Relaxed structures: I41/amd GdVO4(110) on P63mc ZnO(10-10)

1 cell of GdVO4(110) on 2 of ZnO(10-10), with [1-11] along [1-21-3]; the film is strained by +2.8% and +2.3% in the plane and −3.1% along its normal. The learned potential PET-MAD placed the film on the substrate, for up to three pairs of terminations. DFT then relaxed up to 6 Å on each side of the interface, with the rest of the substrate held and the rest of the film rigid, and the same atoms of each slab alone.

The interface (8 Gd, 64 O, 8 V and 32 Zn atoms), relaxed in r2SCAN+rVV10:
112
Lattice="3.232 5.2019 0 -3.232 5.2019 0 0 0 56" pbc="T T F"
O -1.619 3.217 7.597
O 1.613 3.217 7.597
Zn -1.623 5.027 7.921
Zn 1.609 5.027 7.921
Zn -0.003 2.608 8.399
Zn -0.003 7.809 8.399
O -0.007 0.644 8.526
O -0.007 5.846 8.526
O -0.001 3.235 10.355
Zn -0.002 5.194 10.428
O -0.001 8.436 10.355
Zn -0.002 10.396 10.428
Zn -1.617 2.624 11.273
Zn 1.615 2.625 11.273
O -1.617 5.846 11.305
O 1.615 5.846 11.305
O -1.616 3.228 13.159
O 1.616 3.228 13.159
Zn -1.616 5.204 13.159
Zn 1.616 5.204 13.159
O 0 0.627 14.092
Zn 0 2.603 14.092
O 0 5.829 14.092
Zn 0 7.805 14.092
Zn 0 0.002 15.958
O 0 3.228 15.958
Zn 0 5.204 15.958
O 0 8.43 15.958
Zn -1.616 2.603 16.891
Zn 1.616 2.603 16.891
O -1.616 5.829 16.891
O 1.616 5.829 16.891
O -1.616 3.228 18.757
O 1.616 3.228 18.757
Zn -1.616 5.204 18.757
Zn 1.616 5.204 18.757
O 0 0.627 19.69
Zn 0 2.603 19.69
O 0 5.829 19.69
Zn 0 7.805 19.69
Zn 0 0.002 21.556
O 0 3.228 21.556
Zn 0 5.204 21.556
O 0 8.43 21.556
Zn -1.616 2.603 22.489
Zn 1.616 2.603 22.489
O -1.616 5.829 22.489
O 1.616 5.829 22.489
O -1.626 3.286 24.329
Zn 1.613 5.177 24.333
O 1.591 3.205 24.368
Zn -1.614 5.268 24.392
O -0.044 0.68 25.235
Zn 0.023 7.771 25.201
Zn -0.063 2.646 25.293
O 0.046 5.814 25.302
Zn 3.202 5.189 27.098
O -0.005 8.43 27.063
O -0.083 3.318 27.207
Zn 0.076 5.306 27.265
Zn -1.661 7.708 27.63
O -1.656 5.892 27.759
O 1.753 5.852 28.244
Zn 1.53 7.843 28.159
O -2.154 3.907 29.612
O -0.206 6.128 29.866
V -1.312 5.077 30.536
Gd 1.825 5.206 30.524
O -2.577 5.999 31.319
O -0.127 4.183 31.455
O -0.819 8.615 31.925
O 1.455 6.825 32.013
Gd 0.307 2.488 32.909
V 0.285 7.735 32.885
O -1.88 3.483 33.815
O -0.814 6.779 33.791
O 0.803 4.186 34.438
O -0.221 0.849 34.452
Gd -1.33 5.116 35.359
V 1.901 5.119 35.36
O 0.792 6.057 36.278
O -0.221 9.381 36.276
O -0.824 3.454 36.893
O -1.837 6.778 36.895
V 0.285 2.515 37.811
Gd 0.286 7.72 37.812
O -0.823 1.588 38.735
O 1.393 3.447 38.733
O -2.439 4.189 39.343
O -0.223 6.05 39.343
V -1.331 5.119 40.266
Gd 1.902 5.116 40.265
O -0.221 4.179 41.182
O -2.44 6.057 41.184
O 1.395 6.778 41.801
O -0.824 8.656 41.798
Gd 0.286 2.518 42.718
V 0.285 7.717 42.717
O -1.83 3.438 43.634
O -0.832 6.797 43.634
O -0.23 0.842 44.204
O 0.799 4.195 44.206
V 1.902 5.12 45.118
Gd -1.33 5.117 45.163
O 0.791 6.064 46.029
O -0.221 9.375 46.026
O -0.825 3.544 46.692
O -1.843 6.692 46.689
Gd 0.289 7.721 47.402
V 0.287 2.519 47.625
O -0.957 1.776 48.492
O 1.534 3.261 48.49

The strained slab of I41/amd GdVO4(110) alone (8 Gd, 32 O and 8 V atoms), relaxed in r2SCAN+rVV10:
48
Lattice="3.232 5.2019 0 -3.232 5.2019 0 0 0 32" pbc="T T F"
O -2.591 4.412 6.482
O -0.122 5.913 6.484
V -1.356 5.161 7.358
Gd 1.876 5.161 7.542
O -0.26 4.139 8.294
O -2.452 6.181 8.296
O 1.372 6.813 8.972
O -0.853 8.709 8.971
Gd 0.26 2.56 9.854
V 0.259 7.761 9.878
O -1.879 3.481 10.801
O -0.834 6.841 10.802
O -0.248 0.88 11.4
O 0.767 4.242 11.399
Gd -1.356 5.159 12.322
V 1.875 5.162 12.323
O 0.766 6.1 13.241
O -0.247 9.424 13.239
O -0.851 3.497 13.855
O -1.863 6.821 13.858
V 0.259 2.558 14.773
Gd 0.26 7.763 14.775
O -0.849 1.631 15.697
O 1.367 3.49 15.696
O -2.465 4.232 16.305
O -0.249 6.093 16.306
V -1.357 5.162 17.229
Gd 1.876 5.159 17.227
O -0.247 4.222 18.144
O -2.466 6.1 18.147
O 1.369 6.821 18.764
O -0.851 8.699 18.761
Gd 0.26 2.562 19.68
V 0.259 7.76 19.679
O -1.856 3.481 20.596
O -0.858 6.84 20.596
O -0.256 0.885 21.166
O 0.773 4.238 21.169
Gd -1.356 5.16 22.126
V 1.875 5.163 22.081
O 0.765 6.107 22.991
O -0.248 9.418 22.988
O -0.851 3.587 23.654
O -1.869 6.735 23.651
Gd 0.263 7.764 24.365
V 0.261 2.562 24.587
O -0.983 1.819 25.455
O 1.508 3.304 25.452
